Relaxed structures: P-6m2 TaN(10-10) on F-43m LiZnN(110)

6 cells of TaN(10-10) on 3 of LiZnN(110), with [0001] along [1-1-2]; the film is strained by +3.3% and −4.3% in the plane and +0.9% along its normal. The learned potential PET-MAD placed the film on the substrate, for up to three pairs of terminations. DFT then relaxed up to 6 Å on each side of the interface, with the rest of the substrate held and the rest of the film rigid, and the same atoms of each slab alone.

The interface (39 Li, 69 N, 30 Ta and 39 Zn atoms), relaxed in r2SCAN+rVV10:
177
Lattice="3.4364 4.8597 0 -6.8727 4.8597 0 0 0 48" pbc="T T F"
Li -0.003 0.002 6.855
Li -3.439 4.862 6.855
Li -0.003 4.862 6.855
N -1.715 3.62 7.213
N 1.721 3.62 7.213
N -1.715 8.48 7.213
Zn -3.436 2.649 7.371
Zn 0 2.649 7.371
Zn -3.436 7.509 7.371
N 0 1.207 8.836
Zn -5.156 4.84 8.811
Zn -1.72 4.84 8.811
Zn 1.717 4.84 8.811
N -3.436 6.067 8.836
N 0 6.067 8.836
Li -1.718 2.38 8.95
Li -5.154 7.239 8.95
Li -1.718 7.239 8.95
Li -0.001 0.005 10.569
Zn -3.436 2.446 10.608
Zn 0.001 2.446 10.608
N -5.154 3.646 10.599
N -1.717 3.645 10.599
N 1.719 3.645 10.599
Li -3.437 4.864 10.569
Li -0.001 4.864 10.569
Zn -3.436 7.306 10.608
N 0 1.215 12.295
Li -1.718 2.43 12.295
Li 1.718 2.43 12.295
Zn -5.154 4.86 12.295
Zn -1.718 4.86 12.295
Zn 1.718 4.86 12.295
N -3.436 6.075 12.295
N 0 6.075 12.295
Li -1.718 7.29 12.295
Li 0 0 14.013
Zn -3.436 2.43 14.013
Zn 0 2.43 14.013
N -5.154 3.645 14.013
N -1.718 3.645 14.013
N 1.718 3.645 14.013
Li -3.436 4.86 14.013
Li 0 4.86 14.013
Zn -3.436 7.29 14.013
N 0 1.215 15.731
Li -1.718 2.43 15.731
Li 1.718 2.43 15.731
Zn -5.154 4.86 15.731
Zn -1.718 4.86 15.731
Zn 1.718 4.86 15.731
N -3.436 6.075 15.731
N 0 6.075 15.731
Li -1.718 7.29 15.731
Li 0 0 17.45
Zn -3.436 2.43 17.45
Zn 0 2.43 17.45
N -5.154 3.645 17.45
N -1.718 3.645 17.45
N 1.718 3.645 17.45
Li -3.436 4.86 17.45
Li 0 4.86 17.45
Zn -3.436 7.29 17.45
N 0 1.215 19.168
Li -1.718 2.43 19.168
Li 1.718 2.43 19.168
Zn -5.154 4.86 19.168
Zn -1.718 4.86 19.168
Zn 1.718 4.86 19.168
N -3.436 6.075 19.168
N 0 6.075 19.168
Li -1.718 7.29 19.168
Li 0 0 20.886
Zn -3.436 2.43 20.886
Zn 0 2.43 20.886
N -5.155 3.645 20.886
N -1.718 3.645 20.886
N 1.718 3.645 20.886
Li -3.436 4.86 20.886
Li 0 4.86 20.886
Zn -3.436 7.29 20.886
N 0 1.215 22.604
Li -1.718 2.43 22.604
Li 1.718 2.43 22.604
Zn -5.154 4.86 22.604
Zn -1.718 4.86 22.604
Zn 1.718 4.86 22.604
N -3.436 6.075 22.604
N 0 6.075 22.604
Li -1.718 7.29 22.604
Zn -3.437 2.456 24.254
Zn 0.005 2.46 24.285
N -1.726 3.643 24.267
N -5.141 3.652 24.287
Li -3.463 4.892 24.299
Zn -3.447 7.33 24.305
N 1.711 3.654 24.359
Li -6.861 4.874 24.371
Li 0.021 4.871 24.38
Li -1.746 2.421 25.89
Li -1.659 7.262 25.925
Li 1.649 2.374 26.034
Zn -1.8 4.868 26.022
N -3.444 6.148 26.023
N -0.004 1.187 26.075
Zn -5.094 4.868 26.108
N 0.017 6.017 26.075
Zn 1.762 4.869 26.165
N -1.745 3.61 27.534
Zn -3.328 7.547 27.511
Zn -3.415 2.595 27.561
N -5.061 3.596 27.598
Zn -0.241 2.423 27.662
N 1.627 3.449 27.807
Li -0.178 4.871 27.879
Li -3.095 4.773 28.366
Li -5.925 4.924 28.576
Ta 1.617 3.372 29.751
N -5.001 6.123 30.138
N -0.382 2.907 30.209
N 1.285 5.354 30.199
N -3.278 8.62 30.217
N -2.701 4.571 30.326
N -1.008 6.92 30.319
Ta -2.423 2.51 30.932
Ta -4.716 4.124 30.963
Ta -0.69 4.928 30.985
Ta -3.022 6.581 30.971
Ta -0.137 0.91 31.053
N -1.542 3.736 32.681
N -3.86 5.372 32.682
N 0.153 6.135 32.684
N -2.159 7.774 32.684
N 0.669 2.028 32.772
N 2.502 4.627 32.775
Ta -3.569 3.324 33.538
Ta 0.466 4.117 33.532
Ta -1.853 5.755 33.532
Ta -4.168 7.394 33.524
Ta -1.28 1.707 33.564
Ta -5.861 4.945 33.566
N -0.42 2.921 35.244
N -2.711 4.541 35.244
N 1.299 5.351 35.244
N -5.001 6.161 35.244
N -0.992 6.971 35.244
N -3.283 8.59 35.244
Ta -0.136 0.896 36.102
Ta -2.426 2.516 36.102
Ta 1.583 3.326 36.102
Ta -4.717 4.136 36.102
Ta -0.708 4.946 36.102
Ta -2.999 6.566 36.102
N 0.719 2.112 37.795
N -1.572 3.732 37.795
N 2.438 4.541 37.795
N -3.862 5.351 37.795
N 0.147 6.161 37.795
N -2.144 7.781 37.795
Ta -1.285 1.708 38.65
Ta -3.576 3.328 38.65
Ta 0.433 4.137 38.65
Ta -5.867 4.947 38.65
Ta -1.857 5.757 38.65
Ta -4.148 7.377 38.65
N -0.426 2.925 40.342
N -2.716 4.545 40.342
N 1.293 5.355 40.342
N -5.007 6.165 40.342
N -0.998 6.974 40.342
N -3.289 8.594 40.342
Ta -0.139 0.901 41.183
Ta -2.43 2.521 41.183
Ta 1.579 3.331 41.183
Ta -4.721 4.141 41.183
Ta -0.712 4.951 41.183
Ta -3.003 6.571 41.183

The strained slab of P-6m2 TaN(10-10) alone (30 N and 30 Ta atoms), relaxed in r2SCAN+rVV10:
60
Lattice="3.4364 4.8597 0 -6.8727 4.8597 0 0 0 24" pbc="T T F"
N -0.431 2.938 6.57
N -2.722 4.558 6.57
N 1.287 5.368 6.57
N -5.013 6.178 6.57
N -1.004 6.988 6.57
N -3.295 8.608 6.57
Ta -0.144 0.915 7.177
Ta -2.435 2.534 7.178
Ta 1.574 3.344 7.178
Ta -4.726 4.154 7.178
Ta -0.717 4.964 7.177
Ta -3.008 6.584 7.178
N 0.714 2.128 8.954
N -1.577 3.747 8.954
N 2.432 4.557 8.954
N -3.868 5.367 8.954
N 0.141 6.177 8.954
N -2.15 7.797 8.954
Ta -1.29 1.723 9.791
Ta -3.582 3.343 9.791
Ta 0.428 4.153 9.791
Ta -5.872 4.963 9.791
Ta -1.863 5.772 9.791
Ta -4.154 7.392 9.791
N -0.431 2.938 11.497
N -2.722 4.557 11.497
N 1.287 5.367 11.497
N -5.013 6.178 11.497
N -1.004 6.987 11.497
N -3.295 8.607 11.497
Ta -0.147 0.913 12.354
Ta -2.438 2.533 12.354
Ta 1.571 3.343 12.354
Ta -4.729 4.153 12.354
Ta -0.72 4.963 12.354
Ta -3.011 6.583 12.354
N 0.708 2.129 14.048
N -1.583 3.748 14.048
N 2.426 4.558 14.048
N -3.874 5.368 14.048
N 0.135 6.178 14.048
N -2.156 7.798 14.048
Ta -1.296 1.724 14.903
Ta -3.587 3.344 14.903
Ta 0.422 4.154 14.903
Ta -5.878 4.964 14.903
Ta -1.869 5.774 14.903
Ta -4.16 7.394 14.903
N -0.437 2.942 16.594
N -2.728 4.562 16.594
N 1.281 5.371 16.594
N -5.019 6.181 16.594
N -1.01 6.991 16.594
N -3.301 8.611 16.594
Ta -0.151 0.918 17.436
Ta -2.442 2.538 17.436
Ta 1.568 3.348 17.436
Ta -4.732 4.158 17.436
Ta -0.723 4.968 17.436
Ta -3.014 6.588 17.436
